Relaxed crystal structures

Ca3N2 (Ia-3), no spin, relaxed in r2SCAN:
{"group": "Ia-3", "cell": {"a": 11.402}, "sites": [["Ca", "48e", 0.3896, 0.154, 0.3826], ["N", "8b", 0.25, 0.25, 0.25], ["N", "24d", 0.9606, 0, 0.25]]}

Ca4O(PO4)2 (P21), relaxed in r2SCAN:
{"group": "P2_1", "cell": {"a": 6.999, "b": 11.944, "c": 9.432, "beta": 90.85}, "sites": [["Ca", "2a", 0.0133, 0, 0.3628], ["Ca", "2a", 0.0324, 0.7748, 0.8935], ["Ca", "2a", 0.2301, 0.2348, 0.4683], ["Ca", "2a", 0.248, 0.5098, 0.0127], ["Ca", "2a", 0.2583, 0.0395, 0.7436], ["Ca", "2a", 0.2708, 0.7312, 0.2526], ["Ca", "2a", 0.4675, 0.2297, 0.1027], ["Ca", "2a", 0.4867, 0.9848, 0.4127], ["P", "2a", 0.2319, 0.3229, 0.7852], ["P", "2a", 0.239, 0.008, 0.0895], ["P", "2a", 0.2368, 0.4726, 0.3198], ["P", "2a", 0.2904, 0.7571, 0.6248], ["O", "2a", 0.0425, 0.2985, 0.7064], ["O", "2a", 0.0797, 0.5491, 0.2612], ["O", "2a", 0.0825, 0.958, 0.9929], ["O", "2a", 0.096, 0.6955, 0.6263], ["O", "2a", 0.1653, 0.1172, 0.1596], ["O", "2a", 0.2089, 0.4347, 0.4745], ["O", "2a", 0.2288, 0.2952, 0.9446], ["O", "2a", 0.2309, 0.0592, 0.5099], ["O", "2a", 0.2476, 0.3655, 0.227], ["O", "2a", 0.2645, 0.6932, 0.0156], ["O", "2a", 0.2705, 0.4509, 0.774], ["O", "2a", 0.2901, 0.9293, 0.2137], ["O", "2a", 0.2891, 0.8419, 0.75], ["O", "2a", 0.3276, 0.8143, 0.4835], ["O", "2a", 0.3851, 0.2528, 0.7113], ["O", "2a", 0.4137, 0.0373, -0.0014], ["O", "2a", 0.4218, 0.5406, 0.314], ["O", "2a", 0.4585, 0.6748, 0.6578]]}
